Relaxed point defects in SrDy3Si4 (Pmmn)

Each is one defect in a periodic cell, named by the atoms that it adds and removes. Nearby atoms may have rearranged, and its site needn't be the most stable one. Unless it was free, the lattice is the bulk crystal's, which may come from another functional.

One Sr vacancy (Dy36Si48Sr11), relaxed in r2SCAN+rVV10:
95
Lattice="-8.6772 3.8504 0 0 11.5513 0 0 15.4018 -21.6948" pbc="T T T"
Sr -3.265 16.378 -20.403
Sr -3.243 20.196 -20.403
Sr -7.588 24.018 -20.41
Sr -3.254 24.063 -20.412
Sr -7.596 27.958 -20.409
Si -1.073 14.462 -19.369
Si -5.451 18.315 -19.365
Si -1.057 18.262 -19.365
Si -5.435 22.115 -19.369
Si -1.069 22.138 -19.371
Si -5.439 25.989 -19.371
Si -5.425 16.379 -17.869
Si -1.103 16.361 -17.857
Si -5.405 20.215 -17.857
Si -1.083 20.198 -17.868
Si -5.417 24.048 -17.868
Si -1.091 24.081 -17.869
Dy -7.596 18.323 -17.271
Dy -7.589 22.103 -17.271
Dy -3.261 14.442 -17.221
Dy -3.254 18.287 -17.221
Dy -3.246 22.132 -17.221
Dy -7.592 25.987 -17.223
Dy -1.084 12.513 -14.929
Dy -5.427 16.363 -14.927
Dy -1.085 16.364 -14.933
Dy -5.423 20.215 -14.933
Dy -1.081 20.216 -14.927
Dy -5.424 24.066 -14.929
Si -7.592 14.438 -14.261
Si -3.256 14.439 -14.255
Si -7.593 18.288 -14.267
Si -3.254 18.289 -14.255
Si -7.592 22.14 -14.267
Si -3.252 22.138 -14.255
Si -7.592 12.513 -12.662
Si -3.254 12.515 -12.66
Si -7.593 16.367 -12.662
Si -3.254 16.367 -12.659
Si -7.592 20.216 -12.668
Si -3.253 20.215 -12.658
Dy -1.085 10.588 -12.007
Dy -5.423 14.44 -12.007
Dy -1.085 14.44 -12.01
Dy -5.424 18.29 -12.008
Dy -1.083 18.29 -12.007
Dy -5.424 22.14 -12.008
Dy -3.254 8.663 -9.69
Dy -7.592 12.512 -9.694
Dy -3.255 12.514 -9.693
Dy -7.593 16.364 -9.696
Dy -3.254 16.365 -9.693
Dy -7.593 20.217 -9.694
Si -5.422 10.587 -9.036
Si -1.088 10.587 -9.039
Si -5.42 14.437 -9.04
Si -1.087 14.439 -9.041
Si -5.421 18.29 -9.04
Si -1.086 18.289 -9.035
Si -5.422 8.667 -7.438
Si -1.086 8.662 -7.437
Si -5.422 12.513 -7.437
Si -1.084 12.515 -7.444
Si -5.424 16.365 -7.444
Si -1.086 16.367 -7.438
Dy -3.255 6.738 -6.761
Dy -7.593 10.589 -6.769
Dy -3.253 10.589 -6.76
Dy -7.592 14.43 -6.788
Dy -3.254 14.439 -6.764
Dy -7.593 18.299 -6.788
Dy -1.096 4.815 -4.463
Dy -5.412 8.666 -4.463
Dy -1.096 8.666 -4.463
Dy -5.413 12.517 -4.462
Dy -1.097 12.518 -4.478
Dy -5.411 16.366 -4.478
Si -7.592 6.749 -3.882
Si -7.593 14.432 -3.883
Si -3.258 6.739 -3.804
Si -7.593 10.59 -3.832
Si -3.251 10.591 -3.803
Si -3.254 14.441 -3.814
Si -7.592 16.365 -2.437
Si -3.249 4.8 -2.286
Si -7.59 8.658 -2.336
Si -3.254 8.665 -2.283
Si -7.595 12.523 -2.336
Si -3.259 12.53 -2.285
Sr -1.077 6.739 -1.263
Sr -5.431 10.594 -1.263
Sr -1.013 2.837 -1.215
Sr -5.487 6.686 -1.217
Sr -1.02 10.646 -1.216
Sr -5.495 14.496 -1.214

One Dy vacancy (Dy35Si48Sr12), relaxed in r2SCAN+rVV10:
95
Lattice="-8.6772 3.8504 0 0 11.5513 0 0 15.4018 -21.6948" pbc="T T T"
Sr -3.253 16.363 -20.41
Sr -7.593 20.212 -20.413
Sr -3.254 20.213 -20.411
Sr -7.592 24.067 -20.407
Sr -3.254 24.062 -20.411
Sr -7.592 27.911 -20.408
Si -1.085 14.438 -19.362
Si -5.423 18.288 -19.361
Si -1.085 18.289 -19.364
Si -5.424 22.139 -19.363
Si -1.087 22.139 -19.359
Si -5.42 25.99 -19.36
Si -1.085 16.363 -17.851
Si -5.422 20.214 -17.851
Si -5.422 16.363 -17.848
Si -1.084 20.214 -17.849
Si -5.423 24.065 -17.849
Si -1.085 24.064 -17.849
Dy -3.253 14.437 -17.213
Dy -7.592 18.285 -17.221
Dy -3.253 18.288 -17.213
Dy -7.592 22.141 -17.221
Dy -3.254 22.139 -17.214
Dy -7.592 25.989 -17.212
Dy -1.088 12.516 -14.911
Dy -5.422 16.366 -14.911
Dy -1.089 16.365 -14.922
Dy -5.419 20.215 -14.922
Dy -1.087 20.211 -14.911
Dy -5.42 24.062 -14.911
Si -7.593 14.438 -14.279
Si -7.594 18.293 -14.251
Si -7.592 22.135 -14.251
Si -3.251 14.441 -14.24
Si -3.254 18.288 -14.231
Si -3.257 22.135 -14.24
Si -7.592 20.214 -12.716
Si -7.591 12.495 -12.649
Si -3.254 12.515 -12.647
Si -7.594 16.384 -12.65
Si -3.254 16.373 -12.639
Si -3.254 20.208 -12.639
Dy -1.075 10.587 -12
Dy -5.432 14.44 -12
Dy -1.072 14.455 -11.973
Dy -5.446 18.305 -11.973
Dy -1.063 18.274 -11.972
Dy -5.435 22.125 -11.972
Dy -3.21 8.652 -9.682
Dy -7.592 12.525 -9.688
Dy -3.254 12.514 -9.688
Dy -7.594 16.353 -9.687
Dy -3.298 16.376 -9.682
Si -5.428 10.581 -9.005
Si -1.084 10.591 -9.042
Si -5.425 14.434 -9.042
Si -1.081 14.444 -9.005
Si -5.44 18.299 -9
Si -1.068 18.278 -8.999
Si -5.395 8.665 -7.461
Si -1.113 16.364 -7.461
Si -1.083 8.661 -7.44
Si -5.41 12.509 -7.442
Si -1.097 12.521 -7.442
Si -5.425 16.37 -7.441
Dy -3.254 6.739 -6.763
Dy -7.589 10.555 -6.845
Dy -3.249 10.584 -6.765
Dy -7.592 14.439 -6.768
Dy -3.259 14.445 -6.766
Dy -7.596 18.323 -6.845
Dy -1.082 4.815 -4.497
Dy -5.425 8.666 -4.497
Dy -1.082 8.671 -4.484
Dy -5.423 12.52 -4.486
Dy -1.084 12.512 -4.486
Dy -5.427 16.361 -4.484
Si -7.592 6.735 -3.871
Si -7.593 10.594 -3.87
Si -3.254 6.74 -3.841
Si -3.256 10.59 -3.837
Si -7.593 14.44 -3.848
Si -3.253 14.44 -3.838
Si -7.592 8.666 -2.362
Si -3.253 4.817 -2.332
Si -3.255 8.664 -2.331
Si -7.591 12.511 -2.341
Si -3.253 12.516 -2.33
Si -7.593 16.37 -2.341
Sr -1.081 2.892 -1.297
Sr -5.429 6.741 -1.297
Sr -1.08 6.74 -1.297
Sr -5.426 10.59 -1.296
Sr -1.082 10.589 -1.292
Sr -5.425 14.442 -1.292

One Si vacancy (Dy36Si47Sr12), relaxed in r2SCAN+rVV10:
95
Lattice="-8.6772 3.8504 0 0 11.5513 0 0 15.4018 -21.6948" pbc="T T T"
Sr -3.254 16.363 -20.429
Sr -7.593 20.222 -20.385
Sr -3.233 20.219 -20.43
Sr -3.275 24.059 -20.43
Sr -7.592 27.905 -20.387
Sr -7.592 24.065 -20.258
Si -1.09 14.436 -19.358
Si -5.417 18.291 -19.358
Si -1.093 18.278 -19.333
Si -5.413 22.126 -19.334
Si -1.094 22.154 -19.334
Si -5.415 26.002 -19.334
Si -5.418 16.371 -17.838
Si -1.089 16.357 -17.838
Si -5.416 20.207 -17.837
Si -1.088 20.215 -17.82
Si -5.419 24.066 -17.82
Si -1.091 24.073 -17.837
Dy -3.253 14.441 -17.207
Dy -7.592 18.289 -17.216
Dy -3.255 18.287 -17.208
Dy -7.591 22.132 -17.2
Dy -3.253 22.14 -17.205
Dy -7.593 25.997 -17.199
Dy -1.085 12.514 -14.91
Dy -5.423 16.365 -14.911
Dy -1.084 16.365 -14.912
Dy -5.423 20.215 -14.911
Dy -1.086 20.215 -14.906
Dy -5.422 24.066 -14.907
Si -7.593 18.289 -14.25
Si -7.593 14.439 -14.244
Si -3.254 14.439 -14.245
Si -3.254 18.289 -14.247
Si -7.592 22.14 -14.245
Si -3.253 22.139 -14.244
Si -7.592 12.516 -12.651
Si -7.593 16.366 -12.653
Si -3.254 16.365 -12.652
Si -7.592 20.215 -12.653
Si -3.254 20.216 -12.651
Si -3.253 12.515 -12.65
Dy -1.085 10.588 -11.997
Dy -5.422 14.44 -11.997
Dy -1.085 14.44 -11.998
Dy -5.423 18.289 -11.998
Dy -1.085 18.29 -11.998
Dy -5.423 22.141 -11.997
Dy -3.254 8.663 -9.694
Dy -7.593 12.508 -9.698
Dy -3.254 12.514 -9.692
Dy -7.592 16.37 -9.7
Dy -3.255 16.364 -9.694
Dy -7.593 20.214 -9.696
Si -5.42 10.587 -9.042
Si -1.086 10.589 -9.041
Si -5.423 14.439 -9.041
Si -1.089 14.439 -9.043
Si -5.419 18.289 -9.044
Si -1.088 18.287 -9.043
Si -1.088 8.666 -7.45
Si -5.42 12.517 -7.451
Si -1.088 12.513 -7.451
Si -5.42 16.363 -7.451
Si -5.419 8.663 -7.441
Si -1.089 16.365 -7.442
Dy -3.254 6.738 -6.775
Dy -7.592 10.59 -6.796
Dy -3.258 10.587 -6.772
Dy -7.593 14.44 -6.803
Dy -3.25 14.441 -6.771
Dy -7.593 18.287 -6.796
Dy -1.038 4.816 -4.483
Dy -5.47 8.659 -4.483
Dy -1.091 8.652 -4.493
Dy -5.421 12.506 -4.49
Dy -1.088 12.524 -4.491
Dy -5.417 16.378 -4.494
Si -7.594 6.694 -3.896
Si -3.254 6.738 -3.86
Si -7.592 10.634 -3.896
Si -3.254 10.586 -3.839
Si -7.593 14.44 -3.844
Si -3.255 14.442 -3.838
Si -7.596 12.544 -2.406
Si -7.589 16.333 -2.405
Si -3.213 4.823 -2.317
Si -3.295 8.653 -2.318
Si -3.254 12.514 -2.308
Sr -0.99 2.91 -1.338
Sr -5.505 6.749 -1.336
Sr -1.003 6.729 -1.334
Sr -5.518 10.567 -1.337
Sr -1.084 10.583 -1.29
Sr -5.424 14.445 -1.29
